Relaxed structures from a DFT study of N on O's site in amorphous InGaZnO4 of low density (5.53 g/cm³)

They can include metastable forms and reference structures, such as a clean host or a free molecule. Learned potentials proposed many of the starting structures, and made any amorphous part.

A periodic cell (Ga24In24NO95Zn24, charge -1), relaxed in HSE06:
168
Lattice="13.1141 0 0 0 13.1141 0 0 0 13.1141" pbc="T T T"
Ga 7.294 3.431 0.077
O 5.524 2.996 0.404
O 11.443 5.761 0.446
O 11.972 0.585 0.459
In 9.425 6.293 0.467
O 7.91 1.706 0.607
O 3.522 5.345 0.621
Zn 0.5 10.133 0.601
O 11.747 10.536 0.552
O 2.187 2.302 0.74
Zn 1.906 4.192 0.85
O 6.438 9.341 0.83
O 6.088 12.317 0.918
O 3.667 8.282 1.027
Ga 4.671 9.891 1.018
In 7.669 11.033 1.028
O 8.148 4.652 1.157
O 2.179 12.334 1.296
Ga 4.274 6.693 1.648
O 6.093 6.617 1.716
In 10.67 9.126 1.705
O 9.775 0.41 1.933
Ga 2.567 0.918 1.861
O 9.264 10.514 2.134
O 4.383 1.04 2.192
Zn 4.717 3.015 2.173
Zn 12.267 5.796 2.21
O 9.287 7.502 2.223
O 12.305 7.777 2.243
Ga 11.586 0.67 2.255
Ga 8.364 1.478 2.399
O 1.218 9.786 2.374
O 0.863 4.658 2.476
O 4.206 10.791 2.569
Ga 2.39 11.146 2.713
O 11.721 2.428 2.881
Ga 7.62 4.477 2.979
In 5.445 12.558 2.961
In 7.331 7.69 3.07
O 1.57 1.307 3.311
Zn 0.445 2.804 3.317
O 8.868 3.043 3.273
O 3.407 6.506 3.283
O 6.923 11.153 3.303
O 6.039 3.735 3.397
O 7.103 0.795 3.533
Ga 0.025 8.9 3.454
O 3.342 3.657 3.564
Ga 2.265 5.108 3.62
O 12.324 12.788 3.55
O 11.19 5.162 3.745
Ga 10.562 3.439 3.861
Zn 9.879 6.6 3.866
O 11.612 9.861 3.867
O 8.026 5.904 4.006
O 5.532 8.274 3.954
Zn 8.779 10.86 3.954
O 2.068 11.67 4.415
O 8.051 9.064 4.581
Ga 11.537 11.523 4.622
Ga 4.457 7.057 4.696
In 6.08 10.053 4.833
In 0.9 0.208 4.953
In 4.774 3.632 5.102
O 0.431 8.136 5.083
O 9.833 11.875 5.194
Ga 6.787 1.114 5.291
O 1.69 5.501 5.309
O 4.983 1.596 5.439
O 0.278 2.209 5.412
O 4.981 11.795 5.369
O 10.346 7.232 5.633
O 10.456 3.387 5.725
O 5.117 5.645 5.692
O 3.414 8.059 5.799
Ga 1.766 7.264 5.974
Zn 3.1 11.613 5.991
O 12.69 12.006 6.008
O 7.224 2.696 6.166
Zn 1.34 3.722 6.185
Zn 8.843 8.416 6.197
Zn 11.976 8.201 6.276
In 10.998 5.353 6.448
O 7.354 12.931 6.502
Zn 3.587 1.294 6.777
O 3.119 3.253 6.783
O 2.114 0.122 6.862
O 6.053 9.702 6.907
In 12.009 2.19 6.956
O 12.715 4.192 7.088
In 9.234 12.314 7.202
In 8.903 2.966 7.269
Zn 4.345 8.862 7.318
O 8.977 10.016 7.438
In 5.928 6.008 7.542
O 7.681 7.289 7.472
In 5.712 11.909 7.455
O 10.167 1.366 7.555
O 11.939 9.536 7.571
O 3.56 10.609 7.617
Ga 12.579 11.232 7.643
Zn 6.105 2.151 7.747
O 11.942 6.73 7.72
O 9.438 4.886 7.814
O 1.59 7.186 7.764
Zn 0.39 5.673 8.105
O 4.968 0.67 8.174
O 5.393 4.009 8.224
O 10.975 11.886 8.363
O 4.67 7.361 8.608
In 7.356 9.438 8.581
O 12.649 1.196 8.664
Ga 8.659 6.26 8.723
Zn 10.47 9.962 8.85
In 3.398 3.737 8.868
O 0.814 11.412 8.88
O 7.551 2.681 8.985
Ga 2.591 10.797 9.135
In 1.415 0.423 9.171
O 1.64 4.729 9.208
Zn 2.745 7.443 9.228
O 6.493 11.212 9.243
O 8.707 13.087 9.338
O 7.009 5.701 9.449
Zn 11.703 7.543 9.441
In 10.822 0.493 9.61
O 2.887 1.942 9.727
O 9.752 7.23 9.766
Ga 6.419 4.029 10.007
O 3.049 12.284 10.04
O 2.37 9.233 10.101
Zn 4.605 0.402 10.159
Zn 5.838 7.185 10.285
O 7.177 8.477 10.343
Ga 7.993 1.534 10.411
O 11.912 9.263 10.407
O 9.207 10.027 10.37
Zn 7.92 11.718 10.528
O 4.613 4.348 10.676
O 12.719 6.314 10.727
Ga 1.135 5.373 10.847
Zn 0.539 9.875 10.813
O 6.46 0.665 11.047
O 2.579 6.594 11.056
O 0.768 0.86 11.216
O 9.715 1.592 11.158
Ga 8.869 8.146 11.172
O 11.331 12.388 11.32
O 7.435 3.371 11.386
In 2.327 2.076 11.796
Ga 3.905 5.483 11.929
O 4.919 7.085 11.945
In 10.635 10.416 11.896
O 1.789 4.149 12.002
O 3.844 0.614 12.119
O 0.925 11.336 12.137
O 7.981 6.79 12.213
In 2.926 8.469 12.161
Ga 12.906 12.814 12.233
Zn 2.856 12 12.303
In 12.146 7.436 12.421
O 8.76 11.771 12.448
O 0.822 8.543 12.518
O 3.813 10.336 12.557
N 10.217 8.333 12.65
In 9.872 0.426 12.872
In 5.707 0.941 13.033
Zn 6.476 7.544 13.11
